Relaxed structures from a DFT study of the intrinsic stacking fault on (111) in a random diamond-cubic Si0.833Ge0.167 alloy

They can include metastable forms and reference structures, such as a clean host or a free molecule. Learned potentials proposed many of the starting structures, and made any amorphous part.

The alloy (Ge24Si120), relaxed in r2SCAN:
144
Lattice="11.6217 -6.7098 0 0 13.4196 0 -1.937 1.1183 19.0182" pbc="T T T"
Si 7.744 -4.44 0.404
Si 5.805 -1.124 0.417
Ge 9.688 -1.124 0.378
Si -0.013 2.23 0.397
Ge 3.836 2.217 0.418
Si 7.775 2.231 0.404
Si 1.946 5.589 0.398
Si 5.786 5.617 0.414
Si 9.71 5.585 0.405
Si 3.879 8.947 0.399
Si 0.021 8.95 0.383
Si 1.933 12.289 0.371
Ge 1.934 -1.115 2.791
Si 5.799 -1.125 2.8
Ge 9.659 -1.136 2.827
Si 0.001 2.239 2.782
Si 3.872 2.234 2.826
Si 7.723 2.229 2.774
Si 1.982 5.568 2.777
Si 5.809 5.596 2.786
Si 9.678 5.63 2.775
Si 3.88 8.937 2.78
Si 7.736 8.948 2.783
Si 0.03 8.965 2.76
Si 7.737 6.716 3.548
Si 9.678 -3.401 3.592
Si -0.026 0.021 3.591
Si 3.894 0.01 3.605
Si 7.705 0.015 3.594
Si 1.938 3.346 3.581
Si 5.808 3.361 3.551
Ge 9.683 3.367 3.58
Ge 0.046 6.722 3.595
Si 3.886 6.711 3.58
Si 1.952 10.04 3.589
Si 5.802 10.059 3.578
Si 9.69 -3.386 5.941
Si 7.743 0.023 5.947
Si 1.957 3.34 5.937
Ge 5.815 3.348 5.949
Si 3.858 6.718 5.944
Si 5.773 10.048 5.936
Si 0.005 0 5.953
Si 3.876 -0.016 5.964
Si 9.697 3.363 5.978
Si 0.013 6.745 5.983
Ge 7.749 6.715 5.952
Si 1.936 10.061 5.952
Ge 7.737 -2.248 6.737
Si 1.942 1.113 6.73
Si 9.685 1.129 6.715
Ge 0.009 4.473 6.748
Si 3.855 4.492 6.715
Si 0.011 11.183 6.737
Si 3.865 11.174 6.738
Si 9.714 -5.583 6.756
Si 5.806 1.087 6.757
Si 7.769 4.459 6.767
Si 1.944 7.841 6.759
Si 5.778 7.837 6.75
Si 9.683 -5.581 9.111
Si 7.721 -2.266 9.136
Si 1.907 1.094 9.09
Si 5.831 1.089 9.11
Ge 9.692 1.145 9.109
Si 0.025 4.447 9.142
Ge 3.872 4.508 9.11
Si 7.745 4.481 9.121
Si 1.948 7.839 9.12
Si 5.807 7.846 9.113
Si 0.007 11.186 9.1
Si 3.876 11.177 9.103
Ge 9.681 -1.153 9.934
Si 5.807 -1.132 9.911
Si 0.001 2.221 9.912
Ge 3.864 2.199 9.915
Si 7.721 2.249 9.906
Si 1.912 5.618 9.925
Si 5.835 5.629 9.905
Si 9.688 5.599 9.852
Si 7.742 8.935 9.911
Si 0.037 8.969 9.906
Si 3.876 8.953 9.911
Si 1.938 12.292 9.861
Ge 9.67 5.63 12.241
Si 7.74 -4.459 12.279
Si 5.817 -1.121 12.276
Si 9.69 -1.127 12.326
Si 3.847 2.224 12.309
Si 7.738 2.194 12.255
Si -0.003 2.253 12.275
Si 1.937 5.594 12.282
Si 5.804 5.635 12.262
Si 0.043 8.916 12.264
Si 3.879 8.951 12.275
Ge 1.942 12.295 12.262
Si -0.001 0.033 13.046
Ge 9.694 3.323 13.034
Si 9.681 -3.362 13.074
Si 5.805 -3.347 13.062
Si 3.9 -0.001 13.073
Si 7.75 -0.018 13.076
Si 1.927 3.363 13.067
Ge 5.813 3.37 13.061
Si 0.009 6.698 13.078
Si 3.865 6.722 13.054
Si 7.717 6.742 13.076
Si 1.947 10.036 13.08
Si 5.811 -3.353 15.424
Si 9.684 -3.359 15.435
Si 3.886 -0.036 15.42
Si 7.775 -0.023 15.44
Si 1.935 3.394 15.427
Si 0.013 6.709 15.44
Si 3.872 6.727 15.416
Si 7.732 6.723 15.438
Si 1.949 10.05 15.442
Ge -0.033 13.408 15.43
Ge 9.675 3.339 15.469
Si 5.808 3.393 15.452
Si 7.747 -2.253 16.219
Ge 1.965 1.135 16.235
Ge 5.818 1.122 16.233
Si 9.698 1.075 16.248
Si -0.008 4.477 16.226
Si 3.87 4.502 16.191
Si 1.942 7.823 16.234
Si 5.8 7.838 16.194
Si 9.646 7.843 16.244
Si 0.028 11.158 16.249
Si 3.88 11.17 16.234
Si 7.723 4.503 16.256
Si 9.689 -5.593 18.619
Si 7.744 -2.266 18.599
Si 3.872 -2.231 18.62
Si 1.935 1.082 18.641
Si 5.783 1.128 18.641
Si 9.716 1.127 18.621
Si -0.04 4.484 18.606
Ge 3.888 4.491 18.603
Si 7.764 4.474 18.634
Si 1.932 7.834 18.616
Ge 5.812 7.839 18.61
Si 0.015 11.178 18.62

The alloy (Ge24Si120), relaxed in r2SCAN:
144
Lattice="11.6217 -6.7098 0 0 13.4196 0 0 -2.2366 19.0181" pbc="T T T"
Ge 11.608 -4.474 0.365
Si 7.741 -4.442 0.408
Si 1.932 -1.13 0.399
Ge 5.81 -1.12 0.415
Si 9.695 -1.119 0.397
Si 3.851 2.227 0.413
Si 7.777 2.235 0.412
Si 1.946 5.597 0.392
Si 5.782 5.607 0.414
Si 9.702 5.573 0.414
Si 0.013 8.945 0.382
Si 3.876 8.941 0.374
Si 7.736 -4.471 2.791
Ge 11.591 -4.488 2.818
Si 1.936 -1.118 2.784
Si 5.815 -1.124 2.825
Si 9.661 -1.131 2.77
Si 3.912 2.216 2.786
Si 7.752 2.237 2.786
Si 11.615 2.273 2.761
Si 1.968 5.61 2.766
Si 5.81 5.586 2.787
Si 9.673 5.585 2.79
Ge 3.877 8.95 2.792
Si 11.615 -6.754 3.589
Si 5.833 -3.344 3.609
Si 9.641 -3.339 3.595
Si 3.876 -0.01 3.579
Si 7.749 0.004 3.555
Ge 11.619 0.013 3.577
Ge 1.976 3.368 3.599
Si 5.825 3.355 3.575
Si 9.678 3.356 3.555
Si 3.886 6.688 3.597
Si 7.739 6.709 3.569
Si 1.91 10.082 3.587
Si 9.679 -3.332 5.948
Si 0.005 -0.029 5.939
Si 3.895 -0.016 5.935
Si 5.797 3.363 5.94
Si 7.71 6.697 5.929
Si 1.94 10.064 5.95
Si 5.813 -3.37 5.967
Ge 7.753 -0.007 5.952
Si 1.946 3.391 5.985
Ge 9.688 3.359 5.957
Si 0.01 6.72 5.976
Si 3.87 6.708 5.958
Ge 9.673 -5.602 6.737
Si 3.877 -2.242 6.729
Si 11.619 -2.223 6.716
Ge 1.946 1.119 6.746
Si 5.792 1.138 6.714
Si 7.715 4.485 6.747
Si 1.945 7.83 6.74
Si 5.802 7.819 6.739
Si 7.742 -2.267 6.759
Si 9.706 1.105 6.77
Si 3.88 4.486 6.756
Si 0.03 11.194 6.756
Si 9.657 -5.62 9.137
Si 3.843 -2.26 9.091
Si 7.768 -2.266 9.111
Si 1.962 1.092 9.141
Si 9.682 1.127 9.122
Ge 5.808 1.153 9.109
Ge 0.006 4.501 9.11
Si 3.885 4.485 9.117
Si 7.744 4.493 9.111
Si 1.944 7.833 9.102
Si 5.813 7.822 9.104
Si -0.001 11.194 9.111
Si 7.743 -4.488 9.913
Ge 11.619 -4.51 9.933
Ge 5.801 -1.157 9.913
Si 1.937 -1.134 9.914
Si 9.658 -1.106 9.907
Si 3.849 2.263 9.924
Si 7.772 2.274 9.902
Si 1.974 5.613 9.905
Si 5.813 5.596 9.911
Si 9.681 5.58 9.911
Si 3.877 8.937 9.863
Si 0.004 8.954 9.854
Ge 11.608 2.273 12.243
Si 7.752 -4.476 12.278
Si 9.676 -1.16 12.254
Si 1.934 -1.103 12.278
Si 5.785 -1.133 12.308
Si 0.007 2.225 12.325
Si 3.874 2.239 12.281
Si 7.741 2.279 12.259
Si 1.98 5.559 12.262
Si 5.816 5.594 12.274
Si 9.68 5.605 12.28
Ge 3.883 8.94 12.264
Ge 0.01 6.676 13.036
Si 1.938 10.097 13.043
Si 11.618 -6.717 13.086
Si 5.838 -3.354 13.083
Si 9.689 -3.372 13.067
Si 3.865 0.008 13.061
Ge 7.749 0.015 13.061
Si 1.945 3.343 13.078
Si 5.803 3.365 13.055
Si 9.653 3.386 13.073
Si 3.883 6.68 13.078
Si 7.744 6.715 13.058
Si 5.824 -3.386 15.435
Si 9.712 -3.375 15.427
Si 3.875 0.04 15.417
Si 1.948 3.355 15.441
Si 5.81 3.37 15.418
Si 9.666 3.366 15.433
Si 3.884 6.695 15.439
Si 7.749 6.71 15.419
Ge 1.905 10.053 15.426
Si 0 -0.003 15.453
Si 7.745 0.037 15.453
Ge 11.611 -0.017 15.473
Si 9.677 -5.597 16.216
Ge 3.895 -2.213 16.239
Ge 7.766 -2.232 16.239
Si 1.941 1.124 16.228
Si 5.806 1.144 16.195
Si 3.88 4.468 16.23
Si 7.738 4.482 16.196
Si 11.582 4.479 16.241
Si 1.963 7.805 16.249
Si 5.818 7.81 16.224
Si 9.659 1.149 16.254
Si 0.008 4.427 16.252
Si 9.649 -5.568 18.595
Si 3.846 -2.225 18.647
Si 7.778 -2.223 18.649
Si 1.956 1.135 18.61
Ge 5.809 1.115 18.611
Si 9.696 1.118 18.63
Si 11.617 4.435 18.612
Si 0.007 4.464 18.63
Si 3.868 4.477 18.61
Ge 7.748 4.479 18.614
Si 1.949 7.824 18.621
Si 5.806 7.805 18.603

The alloy (Ge24Si120), relaxed in r2SCAN:
144
Lattice="11.6217 -6.7098 0 0 13.4196 0 1.937 1.1183 19.018" pbc="T T T"
Si 11.608 -4.48 0.396
Si 5.808 -1.126 0.386
Si 9.683 -1.13 0.414
Si 3.835 2.216 0.417
Ge 7.773 2.222 0.417
Si 11.634 2.233 0.378
Ge 1.931 5.584 0.368
Si 5.793 5.613 0.415
Si 9.711 5.587 0.41
Si 3.889 8.96 0.393
Si 7.749 8.984 0.401
Si 1.94 12.304 0.389
Si 11.608 -4.478 2.779
Ge 5.811 -1.116 2.802
Si 9.676 -1.126 2.796
Si 3.871 2.239 2.794
Si 7.753 2.234 2.825
Si 11.596 2.225 2.757
Ge 1.91 5.575 2.82
Si 5.85 5.574 2.785
Si 9.688 5.591 2.784
Si 7.753 8.945 2.779
Si 3.905 8.967 2.767
Si 1.927 12.339 2.766
Si 9.678 -3.361 3.578
Si 3.845 0.018 3.593
Si 7.772 0.01 3.607
Si 11.579 0.016 3.589
Si 1.925 3.31 3.592
Si 5.815 3.347 3.577
Si 9.688 3.359 3.554
Ge 3.915 6.725 3.601
Si 7.763 6.713 3.571
Si 11.611 6.713 3.553
Si 5.826 10.04 3.597
Ge 1.93 10.077 3.574
Si 9.647 -3.371 5.936
Si 11.616 0.024 5.944
Si 1.939 3.325 5.94
Si 5.833 3.339 5.934
Si 7.733 6.719 5.938
Si 3.876 -0.002 5.954
Si 7.751 -0.016 5.966
Ge 9.691 3.347 5.951
Si 3.883 6.745 5.987
Ge 11.623 6.715 5.955
Si 1.945 10.073 5.974
Si 5.808 10.06 5.958
Si 7.738 -2.247 6.739
Ge 11.609 -2.246 6.738
Si 5.814 1.111 6.728
Ge 3.882 4.472 6.745
Si 7.729 4.493 6.712
Si 1.933 7.841 6.717
Si 9.65 7.837 6.75
Si 3.881 11.182 6.739
Si 1.964 1.128 6.756
Si 9.68 1.086 6.758
Si 11.642 4.46 6.769
Si 5.817 7.839 6.758
Si 11.594 -2.264 9.137
Si 7.749 -2.243 9.104
Si 1.934 1.129 9.111
Si 5.78 1.094 9.09
Si 9.706 1.088 9.111
Si 3.899 4.446 9.14
Ge 7.746 4.508 9.108
Si 11.619 4.481 9.122
Si 5.822 7.839 9.119
Si 9.68 7.845 9.113
Ge 1.942 7.856 9.111
Si 3.88 11.186 9.101
Si 11.617 -4.484 9.909
Si 5.812 -1.127 9.862
Si 9.68 -1.133 9.911
Si 3.875 2.221 9.912
Ge 7.739 2.199 9.911
Si 11.595 2.25 9.908
Ge 1.936 5.556 9.933
Si 5.786 5.618 9.924
Si 9.71 5.629 9.905
Si 3.912 8.968 9.907
Si 7.751 8.953 9.913
Si 1.942 12.31 9.853
Ge 1.925 12.341 12.241
Si 11.615 -4.457 12.276
Ge 5.818 -1.123 12.263
Si 9.689 -1.121 12.275
Si 7.723 2.224 12.306
Si 11.613 2.195 12.257
Si 3.871 2.252 12.276
Si 1.947 5.582 12.325
Si 5.812 5.595 12.282
Si 9.68 5.634 12.263
Si 3.919 8.914 12.265
Si 7.755 8.952 12.277
Si 3.874 0.033 13.049
Ge 1.949 10.033 13.032
Si 9.682 -3.347 13.063
Si 7.774 0.001 13.076
Si 11.625 -0.021 13.065
Si 1.932 3.348 13.077
Si 5.802 3.362 13.058
Ge 9.686 3.369 13.067
Si 3.884 6.698 13.087
Si 7.741 6.722 13.054
Si 11.592 6.744 13.073
Si 5.821 10.037 13.08
Si 9.69 -3.351 15.426
Ge 3.841 -0.01 15.435
Si 7.761 -0.034 15.425
Si 11.647 -0.027 15.422
Si 1.934 3.349 15.44
Si 5.81 3.393 15.414
Si 7.746 6.726 15.415
Si 11.606 6.725 15.433
Si 5.821 10.053 15.441
Si 9.681 3.39 15.462
Si 3.885 6.707 15.454
Ge 1.928 10.05 15.467
Si 7.755 -2.251 16.227
Si 11.623 -2.245 16.229
Si 1.897 1.133 16.249
Ge 5.838 1.141 16.239
Ge 9.702 1.114 16.237
Si 3.871 4.466 16.224
Si 7.737 4.5 16.192
Si 11.599 4.507 16.248
Si 1.935 7.784 16.241
Si 5.821 7.827 16.234
Si 9.675 7.838 16.193
Si 3.9 11.16 16.257
Si 7.751 -2.23 18.609
Si 11.624 -2.232 18.616
Si 1.939 1.118 18.626
Si 5.815 1.115 18.649
Si 9.688 1.08 18.645
Si 3.857 4.432 18.603
Ge 7.708 4.484 18.604
Si 11.655 4.492 18.619
Si 1.901 7.831 18.609
Ge 9.69 7.839 18.608
Si 5.831 7.854 18.614
Si 3.889 11.183 18.632

The alloy (Ge24Si120), relaxed in r2SCAN:
144
Lattice="11.6217 -6.7098 0 0 13.4196 0 0 -2.2366 19.0186" pbc="T T T"
Si 3.871 -2.249 0.349
Ge 11.617 -2.242 0.331
Si 9.705 -5.578 0.395
Si 7.746 -2.26 0.381
Si 1.938 1.109 0.38
Ge 5.812 1.09 0.405
Si 9.692 1.126 0.371
Si 3.855 4.501 0.385
Si 7.772 4.472 0.398
Si 1.937 7.839 0.374
Si 5.781 7.847 0.392
Si 0.006 11.183 0.375
Si 9.652 1.147 2.746
Si 9.68 -5.601 2.775
Ge 11.591 -2.254 2.776
Ge 3.882 -2.244 2.764
Si 7.741 -2.246 2.763
Si 1.942 1.082 2.761
Si 5.809 1.13 2.811
Si 3.907 4.497 2.759
Si 7.748 4.479 2.768
Si 11.616 4.466 2.757
Si 1.963 7.844 2.755
Si 5.816 7.829 2.771
Si 7.746 -0.005 3.537
Si 9.675 3.366 3.537
Si 5.836 -3.374 3.581
Si 9.644 -3.38 3.579
Si -0.001 -0.012 3.554
Si 3.88 0.013 3.574
Ge 11.612 0.047 3.581
Ge 1.976 3.336 3.582
Si 5.823 3.371 3.567
Si 3.883 6.721 3.569
Si 7.742 6.703 3.554
Si 1.915 10.057 3.57
Si 9.681 -3.343 5.949
Si 0.007 -0.022 5.929
Si 3.895 -0.015 5.944
Si 5.795 3.369 5.948
Si 7.71 6.696 5.934
Si 5.813 -3.372 5.961
Ge 7.753 -0.012 5.952
Si 1.946 3.382 5.986
Ge 9.685 3.36 5.956
Si 0.009 6.724 5.991
Si 3.869 6.714 5.953
Si 1.942 10.059 5.951
Si 3.879 -2.245 6.732
Si 11.619 -2.227 6.717
Si 5.793 1.139 6.722
Si 5.801 7.82 6.745
Si 0.031 11.197 6.748
Ge 9.675 -5.608 6.751
Si 7.744 -2.274 6.758
Ge 1.945 1.116 6.762
Si 9.703 1.106 6.778
Si 3.875 4.49 6.756
Si 7.714 4.486 6.757
Si 1.946 7.83 6.753
Si 9.659 -5.623 9.148
Si 3.845 -2.262 9.094
Si 7.769 -2.268 9.111
Si 9.679 1.128 9.13
Ge 5.811 1.154 9.116
Ge 0.006 4.5 9.113
Si 3.881 4.487 9.118
Si 7.744 4.493 9.12
Si 1.944 7.833 9.113
Si 5.812 7.823 9.109
Si 0 11.197 9.106
Si 1.961 1.091 9.153
Si 7.744 -4.487 9.916
Ge 11.62 -4.508 9.942
Ge 5.803 -1.157 9.915
Si 1.938 -1.136 9.918
Si 9.658 -1.105 9.909
Si 3.849 2.267 9.927
Si 7.772 2.277 9.914
Si 1.973 5.614 9.913
Si 5.811 5.598 9.913
Si 9.683 5.578 9.917
Si 3.876 8.939 9.871
Si 0.003 8.959 9.854
Ge 11.607 2.279 12.243
Si 7.754 -4.476 12.281
Si 9.676 -1.161 12.258
Si 1.934 -1.104 12.281
Si 5.787 -1.133 12.31
Si 0.008 2.227 12.333
Si 3.874 2.241 12.285
Si 7.742 2.28 12.271
Si 1.978 5.56 12.27
Si 5.814 5.596 12.276
Si 9.68 5.606 12.285
Ge 3.88 8.942 12.272
Ge 0.008 6.68 13.035
Si 11.62 -6.718 13.088
Si 5.839 -3.356 13.084
Si 9.689 -3.375 13.076
Si 3.867 0.007 13.061
Ge 7.75 0.012 13.069
Si 1.946 3.343 13.09
Si 5.802 3.368 13.059
Si 9.655 3.387 13.084
Si 3.882 6.68 13.085
Si 7.742 6.714 13.06
Si 1.935 10.097 13.055
Si 5.825 -3.392 15.434
Si 9.712 -3.381 15.437
Si 3.878 0.037 15.417
Si 5.807 3.373 15.422
Si 9.668 3.369 15.445
Si 3.882 6.695 15.448
Si 7.747 6.707 15.421
Ge 1.902 10.054 15.44
Si 0.002 -0.005 15.453
Si 7.746 0.032 15.463
Ge 11.609 -0.012 15.47
Si 1.948 3.352 15.456
Si 9.677 -5.608 16.217
Ge 3.9 -2.216 16.233
Ge 7.764 -2.24 16.241
Si 1.944 1.116 16.229
Si 5.807 1.146 16.19
Si 0.007 4.437 16.245
Si 3.878 4.47 16.238
Si 7.736 4.483 16.198
Si 5.817 7.809 16.229
Si 9.659 1.15 16.254
Si 11.582 4.488 16.255
Si 1.959 7.804 16.251
Si 9.657 -5.613 18.578
Si 3.853 -2.258 18.622
Si 7.779 -2.265 18.632
Si 1.968 1.098 18.591
Ge 5.811 1.149 18.584
Si 9.688 1.126 18.611
Si 0.005 4.501 18.597
Si 3.864 4.486 18.602
Ge 7.745 4.487 18.599
Si 11.619 4.475 18.615
Si 1.938 7.827 18.604
Si 5.807 7.829 18.594

The alloy (Ge24Si120), relaxed in r2SCAN:
144
Lattice="11.6217 -6.7098 0 0 13.4196 0 1.937 1.1183 19.0185" pbc="T T T"
Ge 11.621 -2.243 0.346
Si 3.873 11.174 0.343
Si 7.748 -2.256 0.387
Si 1.939 1.111 0.377
Ge 5.816 1.083 0.411
Si 9.693 1.12 0.38
Si 3.851 4.49 0.391
Si 7.77 4.473 0.399
Si 11.621 4.479 0.365
Si 1.927 7.835 0.368
Si 9.704 7.844 0.386
Si 5.784 7.85 0.384
Si 11.584 4.496 2.741
Si 1.906 7.815 2.744
Si 7.755 -2.238 2.771
Ge 11.618 -2.245 2.802
Si 1.939 1.112 2.76
Si 5.823 1.119 2.819
Si 9.677 1.125 2.762
Si 3.881 4.437 2.766
Si 7.742 4.478 2.77
Si 5.838 7.842 2.758
Si 9.681 7.831 2.763
Ge 3.908 11.198 2.754
Si 9.674 3.36 3.53
Si 11.616 6.718 3.535
Si 9.654 -3.377 3.58
Si 3.876 0.031 3.583
Si 7.757 -0.007 3.577
Si 11.607 0.028 3.57
Si 1.963 3.327 3.572
Si 5.824 3.353 3.563
Ge 3.875 6.708 3.565
Si 7.754 6.71 3.555
Ge 1.901 10.065 3.573
Si 5.848 10.054 3.58
Si 11.624 0.024 5.943
Si 1.951 3.329 5.94
Si 5.836 3.342 5.938
Ge 9.686 3.348 5.946
Si 7.731 6.72 5.939
Si 9.642 -3.373 5.95
Si 3.882 -0.001 5.96
Si 7.753 -0.019 5.96
Si 3.875 6.742 5.975
Ge 11.622 6.715 5.955
Si 1.941 10.072 5.985
Si 5.812 10.066 5.959
Ge 11.614 -2.248 6.742
Si 5.82 1.113 6.737
Si 7.73 4.495 6.722
Si 1.935 7.84 6.729
Si 3.881 11.182 6.744
Si 7.738 -2.243 6.754
Si 1.968 1.13 6.757
Si 9.682 1.085 6.753
Ge 3.887 4.476 6.758
Si 11.638 4.46 6.774
Si 5.811 7.84 6.751
Si 9.649 7.835 6.76
Si 11.596 -2.266 9.141
Si 7.747 -2.241 9.115
Si 1.935 1.13 9.112
Si 5.783 1.094 9.097
Si 9.706 1.087 9.107
Ge 7.747 4.509 9.117
Si 11.615 4.482 9.127
Si 5.818 7.839 9.115
Si 9.68 7.843 9.122
Ge 1.944 7.855 9.121
Si 3.88 11.186 9.106
Si 3.901 4.448 9.15
Si 11.617 -4.486 9.915
Si 5.81 -1.127 9.872
Si 9.681 -1.132 9.914
Si 3.874 2.22 9.916
Ge 7.741 2.198 9.916
Si 11.593 2.249 9.91
Ge 1.935 5.554 9.941
Si 5.786 5.62 9.929
Si 9.708 5.628 9.916
Si 3.911 8.968 9.914
Si 7.746 8.951 9.914
Si 1.939 12.31 9.855
Ge 1.922 12.34 12.243
Si 11.616 -4.459 12.283
Ge 5.815 -1.124 12.273
Si 9.69 -1.121 12.279
Si 7.724 2.222 12.309
Si 11.612 2.194 12.258
Si 3.871 2.251 12.28
Si 1.945 5.581 12.332
Si 5.811 5.596 12.286
Si 9.678 5.634 12.273
Si 3.917 8.915 12.272
Si 7.75 8.95 12.278
Ge 1.946 10.035 13.037
Si 9.679 -3.349 13.059
Si 3.871 0.033 13.054
Si 7.776 0 13.082
Si 11.626 -0.019 13.073
Si 1.934 3.348 13.085
Si 5.805 3.363 13.06
Ge 9.687 3.368 13.071
Si 3.884 6.699 13.089
Si 7.739 6.723 13.062
Si 11.593 6.742 13.082
Si 5.82 10.035 13.09
Si 9.686 -3.355 15.421
Ge 3.84 -0.009 15.439
Si 7.763 -0.034 15.432
Si 11.649 -0.025 15.433
Si 1.938 3.352 15.449
Si 5.815 3.395 15.416
Si 7.744 6.728 15.425
Si 11.607 6.724 15.444
Si 9.683 3.388 15.464
Si 3.886 6.71 15.455
Ge 1.925 10.053 15.473
Si 5.82 10.05 15.454
Si 7.756 -2.253 16.227
Si 11.615 -2.25 16.219
Ge 5.837 1.141 16.232
Ge 9.702 1.115 16.241
Si 3.879 4.472 16.224
Si 7.744 4.5 16.194
Si 1.941 7.789 16.241
Si 5.815 7.824 16.246
Si 9.674 7.837 16.194
Si 1.898 1.136 16.251
Si 11.594 4.504 16.256
Si 3.896 11.16 16.255
Si 11.596 -2.254 18.581
Si 7.747 -2.232 18.591
Si 1.934 1.124 18.608
Si 5.792 1.099 18.62
Si 9.719 1.089 18.633
Si 3.902 4.452 18.585
Ge 7.747 4.499 18.59
Si 11.622 4.477 18.614
Si 5.799 7.837 18.613
Ge 9.682 7.841 18.593
Si 1.937 7.851 18.592
Si 3.873 11.183 18.609

The alloy (Ge24Si120), relaxed in r2SCAN:
144
Lattice="11.6217 -6.7098 0 0 13.4196 0 -1.937 1.1183 19.0179" pbc="T T T"
Ge 0 4.464 0.341
Si 3.869 11.175 0.349
Si 9.708 -5.579 0.387
Si 7.747 -2.259 0.39
Si 1.938 1.113 0.384
Ge 5.813 1.083 0.404
Si 9.69 1.121 0.377
Si 3.848 4.499 0.389
Si 7.771 4.473 0.39
Si 1.936 7.842 0.372
Si 5.779 7.846 0.386
Si 0.009 11.189 0.378
Ge 3.883 -2.232 2.764
Si 7.744 -2.25 2.774
Si 1.944 1.115 2.769
Si 5.811 1.122 2.81
Si 9.655 1.114 2.751
Ge 0.003 4.429 2.792
Si 3.871 4.481 2.766
Si 7.719 4.493 2.754
Si 1.963 7.848 2.751
Si 5.807 7.828 2.763
Si 9.684 7.817 2.764
Si 0.023 11.2 2.758
Si 5.808 3.365 3.535
Si 7.74 6.712 3.53
Si 9.654 -3.387 3.575
Si 0.006 0.005 3.564
Si 3.874 0.025 3.586
Si 7.743 -0.01 3.565
Si 1.976 3.328 3.575
Ge 9.675 3.372 3.568
Ge 0.003 6.739 3.577
Si 3.877 6.717 3.563
Si 5.829 10.043 3.572
Si 1.925 10.061 3.572
Si 9.685 -3.382 5.941
Si 0.01 -0.003 5.948
Si 7.755 0.013 5.941
Si 1.968 3.334 5.946
Ge 5.811 3.351 5.95
Si 3.855 6.721 5.945
Si 5.776 10.049 5.944
Si 3.87 -0.013 5.963
Si 9.694 3.363 5.982
Si 0.004 6.747 5.982
Ge 7.747 6.715 5.951
Si 1.93 10.066 5.953
Si 1.941 1.11 6.746
Si 5.811 1.083 6.747
Si 9.682 1.13 6.729
Ge 0.011 4.472 6.747
Si 3.856 4.496 6.729
Si 0.007 11.184 6.748
Si 3.863 11.176 6.74
Si 9.716 -5.583 6.75
Ge 7.737 -2.249 6.758
Si 7.767 4.46 6.771
Si 1.937 7.843 6.757
Si 5.776 7.836 6.758
Si 9.684 -5.582 9.108
Si 1.907 1.093 9.103
Si 5.835 1.087 9.103
Ge 9.691 1.146 9.121
Si 0.026 4.447 9.142
Ge 3.874 4.509 9.122
Si 7.744 4.481 9.125
Si 1.945 7.841 9.118
Si 5.807 7.844 9.121
Si 0.006 11.187 9.11
Si 3.875 11.177 9.105
Si 7.721 -2.266 9.152
Ge 9.686 -1.155 9.941
Si 5.806 -1.131 9.914
Si 0 2.221 9.915
Ge 3.87 2.196 9.915
Si 7.72 2.249 9.91
Si 1.912 5.62 9.928
Si 5.838 5.628 9.916
Si 9.688 5.6 9.856
Si 7.746 8.932 9.916
Si 0.038 8.969 9.914
Si 3.875 8.952 9.912
Si 1.939 12.291 9.871
Ge 9.67 5.631 12.244
Si 7.743 -4.46 12.284
Si 5.816 -1.12 12.279
Si 9.694 -1.129 12.332
Si 3.852 2.221 12.309
Si 7.738 2.194 12.259
Si -0.004 2.252 12.279
Si 1.937 5.595 12.285
Si 5.806 5.634 12.273
Si 0.043 8.915 12.272
Si 3.877 8.95 12.276
Ge 1.943 12.295 12.272
Ge 9.692 3.324 13.037
Si 9.681 -3.362 13.087
Si 5.805 -3.348 13.059
Si -0.003 0.033 13.051
Si 3.9 0 13.084
Si 7.752 -0.019 13.074
Si 1.93 3.362 13.058
Ge 5.813 3.368 13.074
Si 0.008 6.698 13.089
Si 3.865 6.723 13.058
Si 7.718 6.742 13.085
Si 1.946 10.036 13.088
Si 5.809 -3.354 15.42
Si 3.886 -0.035 15.433
Si 7.775 -0.024 15.435
Si 1.94 3.393 15.414
Si 3.869 6.728 15.421
Si 7.732 6.724 15.447
Ge -0.036 13.411 15.436
Si 9.684 -3.358 15.451
Ge 9.672 3.343 15.474
Si 5.809 3.389 15.468
Si 0.01 6.709 15.455
Si 1.945 10.051 15.45
Si 7.74 -2.251 16.219
Ge 1.961 1.14 16.232
Ge 5.827 1.113 16.24
Si 9.691 1.08 16.248
Si 0.006 4.471 16.223
Si 3.868 4.5 16.191
Si 1.94 7.824 16.238
Si 5.799 7.839 16.194
Si 0.022 11.161 16.25
Si 3.88 11.167 16.23
Si 7.723 4.505 16.26
Si 9.647 7.844 16.252
Si 9.686 -5.588 18.611
Si 7.722 -2.256 18.581
Si 3.869 -2.234 18.596
Si 1.914 1.099 18.62
Si 5.844 1.087 18.631
Si 9.69 1.143 18.602
Si 0.03 4.453 18.583
Ge 3.869 4.502 18.587
Si 7.754 4.479 18.619
Si 1.924 7.839 18.602
Ge 5.808 7.843 18.593
Si 0.001 11.185 18.602
